Relaxed surfaces of ScTlO3 (Ibca)

Miller indices refer to the conventional cell with roughly a = 10.2 Å, b = 10.2 Å, c = 10.2 Å. A slab's termination, or an adsorbate's site, needn't be the most stable one. Unless it was free, the lattice is the bulk crystal's, which may come from another functional.

A (111) slab (96 O, 32 Sc and 32 Tl atoms), relaxed in r2SCAN:
160
Lattice="14.441 0 0 7.1988 12.5698 0 0 0 26.0278" pbc="T T F"
O 14.56 2.032 7.582
O 8.964 11.711 7.648
O 19.956 11.861 7.592
O 11.046 2.253 7.835
O 3.797 1.837 8.015
O 7.094 2.105 8.008
O 9.095 5.216 8.027
O 5.574 5.567 8.005
O 6.958 8.404 8.016
O 12.481 5.279 8.108
O 18.273 8.393 8.06
O 12.565 11.886 8.188
Tl 9.087 3.014 8.289
Tl 5.305 3.376 8.276
Sc 0.05 0.071 8.432
Sc 7.443 6.458 8.429
Tl 1.855 2.883 8.489
Tl 12.899 3.166 8.542
Tl 8.711 9.713 8.473
Sc 11.28 0.266 8.571
Sc 3.681 6.376 8.645
Tl 19.867 9.854 8.624
Sc 7.217 0.143 8.726
Sc 10.795 6.236 8.686
Tl 16.557 9.372 8.725
Sc 10.562 12.488 8.749
O 16.014 6.991 8.751
Tl 12.623 9.861 8.764
Sc 14.16 6.193 8.948
O 12.573 7.765 8.891
O 9.208 0.664 9.03
O 9.344 7.667 8.99
O 14.895 10.595 8.972
O 3.261 4.395 9.197
O 14.745 4.275 9.455
O 10.524 10.426 9.538
O 18.087 11.012 9.526
O 1.657 0.913 9.625
O 12.832 1.027 9.631
O 7.182 10.867 9.738
O 7.243 6.135 10.389
O 5.653 3.408 10.475
O 8.971 3.413 10.517
O 3.933 6.546 10.591
O 6.968 0.092 10.734
O 10.884 5.97 10.692
O 3.994 0.056 10.906
O 12.46 3.674 11.041
O 14.113 6.374 10.98
O 16.333 9.273 11.051
O 19.679 9.293 11.075
O 12.888 9.89 11.066
Tl 8.883 1.258 11.274
Sc 3.907 4.431 11.251
Tl 9.06 7.194 11.311
Tl 16.282 7.158 11.361
Tl 12.428 7.668 11.36
Sc 14.764 10.686 11.366
Sc 7.263 4.278 11.495
Sc 14.4 4.278 11.53
Sc 10.862 10.634 11.545
Sc 18.118 10.55 11.562
Tl 2.064 1.006 11.726
Tl 5.435 1.464 11.715
Tl 12.708 1.481 11.73
Sc 10.593 4.122 11.743
Tl 5.682 7.318 11.743
Sc 6.951 10.434 11.728
O 16.429 5.066 11.986
O 16.484 11.805 12.037
O 14.813 2.355 12.096
O 8.875 11.268 12.051
O 19.776 11.812 12.052
O 10.577 8.563 12.199
O 3.61 2.718 12.345
O 7.589 8.434 12.337
O 10.541 2.065 12.406
O 5.521 5.208 12.454
O 8.844 5.215 12.513
O 7.253 2.449 12.632
O 14.473 10.374 13.395
O 12.883 7.608 13.514
O 16.206 7.615 13.574
O 11.185 10.758 13.622
O 14.138 4.39 13.691
O 18.117 10.105 13.683
O 11.15 4.261 13.828
O 6.913 10.469 13.932
O 1.95 1.011 13.976
O 5.243 1.018 13.991
O 12.851 1.556 13.977
O 5.298 7.758 14.042
Sc 14.775 2.39 14.3
Tl 16.044 5.505 14.285
Sc 11.133 8.702 14.285
Tl 9.018 11.342 14.298
Tl 16.291 11.36 14.313
Tl 19.663 11.818 14.302
Sc 10.864 2.189 14.482
Sc 3.608 2.273 14.466
Sc 7.327 8.546 14.498
Sc 14.463 8.545 14.533
Sc 6.962 2.137 14.661
Tl 9.298 5.156 14.668
Tl 12.666 5.629 14.716
Tl 5.444 5.665 14.666
Sc 17.819 8.392 14.777
Tl 12.844 11.566 14.753
O 8.838 2.934 14.962
O 2.047 3.53 14.953
O 5.394 3.551 14.977
O 7.613 6.449 15.048
O 9.266 9.15 14.987
O 10.534 0.198 15.122
O 7.56 0.162 15.294
O 10.842 6.854 15.336
O 17.794 6.277 15.437
O 12.756 9.41 15.511
O 14.483 6.689 15.639
O 16.073 9.416 15.553
O 14.544 1.957 16.289
O 8.894 11.797 16.397
O 20.07 11.911 16.402
O 3.64 1.812 16.502
O 11.202 2.398 16.49
O 6.982 8.549 16.573
O 18.465 8.429 16.831
O 12.383 5.156 17.038
O 12.518 12.16 16.997
O 6.831 2.228 17.056
O 9.153 5.059 17.137
Sc 7.566 6.63 17.08
Sc 7.31 0.11 17.302
Sc 11.164 0.335 17.279
Tl 9.104 2.962 17.264
Tl 5.17 3.451 17.303
O 5.713 5.833 17.277
Sc 10.931 6.587 17.341
Tl 1.859 2.969 17.404
Sc 18.045 6.448 17.383
Tl 8.827 9.657 17.486
Tl 19.871 9.94 17.539
Sc 10.446 12.558 17.457
Sc 14.478 0.183 17.596
Tl 13.015 3.111 17.555
Sc 14.283 6.365 17.598
Tl 12.639 9.81 17.739
O 9.161 0.938 17.84
Tl 16.422 9.447 17.751
O 9.246 7.545 17.92
O 3.454 4.43 17.968
O 14.768 4.419 18.012
O 16.153 7.256 18.023
O 12.632 7.608 18
O 14.632 10.719 18.02
O 17.929 10.987 18.013
O 10.68 10.571 18.193
O 1.77 0.963 18.436
O 12.762 1.113 18.379
O 7.167 10.792 18.445
